Relaxed structures: V(110) on Zr-ended CaZrO3(010) (orthorhombic perovskite structure)

The metal film is strained to fit the substrate, and the learned potential PET-MAD placed it. DFT then relaxed the substrate's upper half and the film's two nearest planes, with the rest of the film rigid.

The interface (24 Ca, 72 O, 60 V and 24 Zr atoms), relaxed in r2SCAN+rVV10:
180
Lattice="5.5648 5.7553 0 -11.1295 5.7553 0 0 0 33.7971" pbc="T T F"
O -2.242 2.582 5.5
O -6.106 5.46 5.5
O -0.542 5.46 5.5
O 5.023 5.46 5.5
O -7.806 8.337 5.5
O -2.242 8.337 5.5
Ca -5.7 3.235 5.663
Ca -0.135 3.235 5.663
Ca -8.213 6.112 5.663
Ca -2.648 6.112 5.663
Ca 2.917 6.112 5.663
Ca -5.7 8.99 5.663
O 1.04 1.773 7.01
O -3.823 4.651 7.01
O 1.742 4.65 7.01
O -4.525 7.528 7.01
O 1.04 7.528 7.01
O -3.823 10.406 7.01
Zr -2.801 2.894 7.43
Zr 2.763 2.894 7.43
Zr -11.111 5.772 7.43
Zr -5.546 5.772 7.43
Zr 0.019 5.772 7.43
Zr -2.801 8.65 7.43
O -1.744 1.076 7.862
O -6.604 3.954 7.862
O -1.039 3.954 7.862
O -7.308 6.832 7.862
O -1.744 6.832 7.862
O -6.604 9.709 7.862
Ca -0.068 2.574 9.476
O -3.382 3.121 9.471
O 2.183 3.121 9.471
Ca -8.279 5.451 9.476
Ca -2.714 5.451 9.476
Ca 2.85 5.451 9.476
O -10.53 5.999 9.471
O -4.966 5.999 9.471
O 0.599 5.999 9.471
Ca -5.633 8.329 9.476
Ca -0.068 8.329 9.476
O -3.382 8.876 9.471
O -1.686 1.15 11
O -6.661 4.028 11
O -1.097 4.028 11
O -7.251 6.906 11
O -1.686 6.906 11
O -6.661 9.783 11
Zr -2.786 2.876 11.458
Zr 2.779 2.876 11.458
Zr -11.126 5.753 11.459
Zr -5.561 5.753 11.459
Zr 0.003 5.753 11.459
Zr -2.786 8.631 11.458
O 1.096 1.729 11.929
O -3.878 4.607 11.929
O 1.687 4.607 11.929
O -4.469 7.484 11.929
O 1.096 7.484 11.929
O -3.878 10.362 11.929
Ca 0.064 3.172 13.447
Ca -2.876 6.059 13.441
O -2.195 2.651 13.475
Ca -5.499 3.175 13.45
O -6.146 5.513 13.484
O -0.62 5.524 13.466
O 4.965 5.509 13.456
Ca -8.414 6.045 13.469
Ca 2.717 6.06 13.463
O -7.748 8.378 13.46
O -2.194 8.383 13.491
Ca -5.5 8.924 13.478
O 1.079 1.735 14.983
O -3.859 4.633 15.009
O 1.692 4.624 15.028
O 1.083 7.499 14.997
O -4.484 7.497 15.069
O -3.859 10.366 15.069
Zr -0.002 5.762 15.425
Zr 5.551 5.759 15.44
Zr -2.795 2.887 15.461
Zr -5.567 5.735 15.474
Zr -8.35 8.608 15.454
Zr -2.775 8.623 15.498
O -6.654 9.763 15.848
O -1.717 1.143 15.876
O -6.647 4.02 15.932
O -1.107 4.036 15.901
O -7.254 6.878 15.89
O -1.661 6.918 15.982
Ca -0.051 2.561 17.424
O 2.156 3.119 17.436
Ca -8.332 5.409 17.44
Ca 2.838 5.395 17.39
Ca -2.672 5.469 17.422
O -10.536 6.013 17.425
Ca -5.599 8.33 17.379
O -3.48 3.213 17.491
O -4.881 5.977 17.532
O 0.577 6.044 17.457
Ca -0.094 8.345 17.5
O -3.333 8.776 17.551
O -1.661 1.244 18.749
O -7.174 6.976 18.732
O -1.237 4.14 18.788
O -6.695 9.833 18.758
O -6.7 4.081 18.899
Zr -2.725 2.756 19.385
Zr 0.067 5.58 19.38
Zr 5.45 5.703 19.371
Zr -5.708 5.767 19.408
Zr -8.27 8.55 19.43
O -1.624 6.906 19.61
O 0.924 1.924 19.738
O -9.316 4.916 19.746
Zr -2.785 8.736 19.662
O 1.92 4.735 19.756
O 1.05 7.507 19.83
O -4.579 7.551 20.053
O -4.086 4.646 20.497
V 0.773 1.933 21.608
V 2.185 4.869 21.635
V -9.282 5.3 21.634
V -1.472 6.773 21.615
V 1.159 7.192 21.734
V -5.451 3.772 21.842
V -4.044 6.386 21.784
V -5.22 8.462 21.777
V -2.874 4.051 22.009
V -1.825 1.702 22.12
V -0.373 4.445 22.154
V 4.837 5.08 22.165
V -6.79 5.948 22.241
V -7.956 8.328 22.235
V -2.525 8.89 22.328
V 0.008 0.704 24.021
V -3.675 2.7 23.997
V -1.11 3.038 24.039
V 1.457 3.459 23.962
V -4.792 4.958 23.977
V -2.185 5.362 23.973
V 0.388 5.765 23.974
V 2.968 6.14 24.006
V -8.574 6.83 24.036
V -5.92 7.258 24.005
V -3.356 7.586 24.037
V -0.648 8.046 23.955
V -4.478 9.893 23.986
V -7.384 4.578 24.09
V -7.067 9.581 24.077
V -1.847 1.697 26.074
V 0.75 2.081 26.074
V -5.557 3.616 26.074
V -2.96 3.999 26.074
V -0.363 4.383 26.074
V 2.234 4.767 26.074
V 4.831 5.15 26.074
V -9.267 5.534 26.074
V -6.67 5.918 26.074
V -4.073 6.301 26.074
V -1.476 6.685 26.074
V 1.121 7.069 26.074
V -7.783 8.22 26.074
V -5.186 8.604 26.074
V -2.589 8.987 26.074
V 0.008 0.738 28.179
V -3.702 2.656 28.179
V -1.105 3.04 28.179
V 1.492 3.424 28.179
V -7.412 4.575 28.179
V -4.815 4.959 28.179
V -2.218 5.342 28.179
V 0.379 5.726 28.179
V 2.976 6.11 28.179
V -8.525 6.877 28.179
V -5.928 7.261 28.179
V -3.331 7.644 28.179
V -0.734 8.028 28.179
V -7.041 9.563 28.179
V -4.444 9.947 28.179

The substrate's slab alone (24 Ca, 72 O and 24 Zr atoms), relaxed in r2SCAN+rVV10:
120
Lattice="5.5648 5.7553 0 -11.1295 5.7553 0 0 0 33.7971" pbc="T T F"
O -2.242 2.582 5.5
O -6.106 5.46 5.5
O -0.542 5.46 5.5
O 5.023 5.46 5.5
O -7.806 8.337 5.5
O -2.242 8.337 5.5
Ca -5.7 3.235 5.663
Ca -0.135 3.235 5.663
Ca -8.213 6.112 5.663
Ca -2.648 6.112 5.663
Ca 2.917 6.112 5.663
Ca -5.7 8.99 5.663
O 1.04 1.773 7.01
O -3.823 4.651 7.01
O 1.742 4.65 7.01
O -4.525 7.528 7.01
O 1.04 7.528 7.01
O -3.823 10.406 7.01
Zr -2.801 2.894 7.43
Zr 2.763 2.894 7.43
Zr -11.111 5.772 7.43
Zr -5.546 5.772 7.43
Zr 0.019 5.772 7.43
Zr -2.801 8.65 7.43
O -1.744 1.076 7.862
O -6.604 3.954 7.863
O -1.039 3.954 7.863
O -7.308 6.832 7.862
O -1.744 6.832 7.862
O -6.604 9.709 7.863
Ca -0.068 2.574 9.476
O -3.382 3.121 9.471
O 2.183 3.121 9.471
Ca -8.279 5.451 9.476
Ca -2.714 5.451 9.476
Ca 2.85 5.451 9.476
O -10.53 5.999 9.471
O -4.966 5.999 9.471
O 0.599 5.999 9.471
Ca -5.633 8.329 9.476
Ca -0.068 8.329 9.476
O -3.382 8.876 9.471
O -1.686 1.15 11
O -6.661 4.028 11
O -1.097 4.028 11
O -7.251 6.906 11
O -1.686 6.906 11
O -6.661 9.783 11
Zr -2.786 2.876 11.458
Zr 2.779 2.876 11.458
Zr -11.126 5.753 11.459
Zr -5.561 5.753 11.459
Zr 0.003 5.753 11.459
Zr -2.786 8.631 11.458
O 1.096 1.729 11.929
O -3.878 4.607 11.929
O 1.687 4.607 11.929
O -4.469 7.484 11.929
O 1.096 7.484 11.929
O -3.878 10.362 11.929
O -2.177 2.635 13.466
Ca -5.488 3.178 13.466
Ca 0.076 3.178 13.466
O -6.17 5.513 13.466
O -0.605 5.513 13.466
O 4.96 5.513 13.466
Ca -8.423 6.055 13.466
Ca -2.859 6.055 13.466
Ca 2.706 6.055 13.466
O -7.742 8.391 13.466
O -2.178 8.391 13.466
Ca -5.489 8.933 13.466
O 1.128 1.696 14.967
O -3.911 4.574 14.967
O 1.654 4.574 14.967
O -4.436 7.452 14.967
O 1.128 7.452 14.967
O -3.911 10.329 14.967
Zr -0.002 0.015 15.444
Zr -2.78 2.892 15.444
Zr 2.785 2.892 15.444
Zr -5.567 5.77 15.444
Zr -0.002 5.77 15.444
Zr -2.78 8.648 15.444
O -1.665 1.172 15.947
O -6.682 4.049 15.948
O -1.117 4.049 15.948
O -7.23 6.927 15.947
O -1.665 6.927 15.947
O -6.682 9.805 15.948
O -3.417 3.099 17.46
O 2.148 3.099 17.46
O -10.495 5.977 17.46
O -4.93 5.977 17.46
O 0.634 5.977 17.46
O -3.417 8.854 17.46
Ca -0.157 2.624 17.583
Ca -8.19 5.502 17.583
Ca -2.625 5.502 17.583
Ca 2.939 5.502 17.583
Ca -5.721 8.379 17.583
Ca -0.157 8.379 17.583
O -1.581 1.303 19.013
O -6.766 4.181 19.013
O -1.201 4.181 19.013
O -7.146 7.059 19.013
O -1.581 7.059 19.013
O -6.766 9.936 19.013
Zr -2.911 2.866 19.369
Zr 2.654 2.866 19.369
Zr -11.001 5.743 19.369
Zr -5.436 5.743 19.369
Zr 0.129 5.743 19.369
Zr -2.911 8.621 19.369
O 1.073 1.756 19.832
O -3.855 4.634 19.832
O 1.709 4.634 19.832
O -4.492 7.511 19.832
O 1.073 7.511 19.832
O -3.855 10.389 19.832

The strained film alone (60 V atoms), relaxed in r2SCAN+rVV10:
60
Lattice="5.5648 5.7553 0 -11.1295 5.7553 0 0 0 33.7971" pbc="T T F"
V -1.943 1.741 22.298
V 0.654 2.125 22.298
V -5.652 3.659 22.298
V -3.056 4.043 22.298
V -0.459 4.427 22.298
V 2.138 4.81 22.298
V 4.735 5.194 22.298
V -9.362 5.578 22.298
V -6.765 5.961 22.298
V -4.169 6.345 22.298
V -1.572 6.729 22.298
V 1.025 7.112 22.298
V -7.878 8.264 22.298
V -5.281 8.647 22.298
V -2.685 9.031 22.298
V -0.087 0.782 24.25
V -3.797 2.701 24.25
V -1.2 3.084 24.25
V 1.396 3.468 24.25
V -7.507 4.619 24.25
V -4.91 5.003 24.25
V -2.313 5.386 24.25
V 0.283 5.77 24.25
V 2.88 6.154 24.25
V -8.62 6.921 24.25
V -6.023 7.305 24.25
V -3.426 7.689 24.25
V -0.829 8.072 24.25
V -7.136 9.607 24.25
V -4.539 9.991 24.25
V -1.94 1.742 26.305
V 0.656 2.126 26.305
V -5.65 3.66 26.305
V -3.053 4.044 26.305
V -0.457 4.428 26.305
V 2.14 4.811 26.305
V 4.737 5.195 26.305
V -9.36 5.579 26.305
V -6.763 5.962 26.305
V -4.166 6.346 26.305
V -1.569 6.73 26.305
V 1.027 7.113 26.305
V -7.876 8.265 26.305
V -5.279 8.648 26.305
V -2.682 9.032 26.305
V -0.086 0.783 28.409
V -3.795 2.701 28.409
V -1.199 3.085 28.409
V 1.398 3.468 28.409
V -7.505 4.62 28.409
V -4.908 5.003 28.409
V -2.311 5.387 28.409
V 0.285 5.771 28.409
V 2.882 6.154 28.409
V -8.618 6.922 28.409
V -6.021 7.305 28.409
V -3.424 7.689 28.409
V -0.828 8.073 28.409
V -7.134 9.607 28.409
V -4.537 9.991 28.409
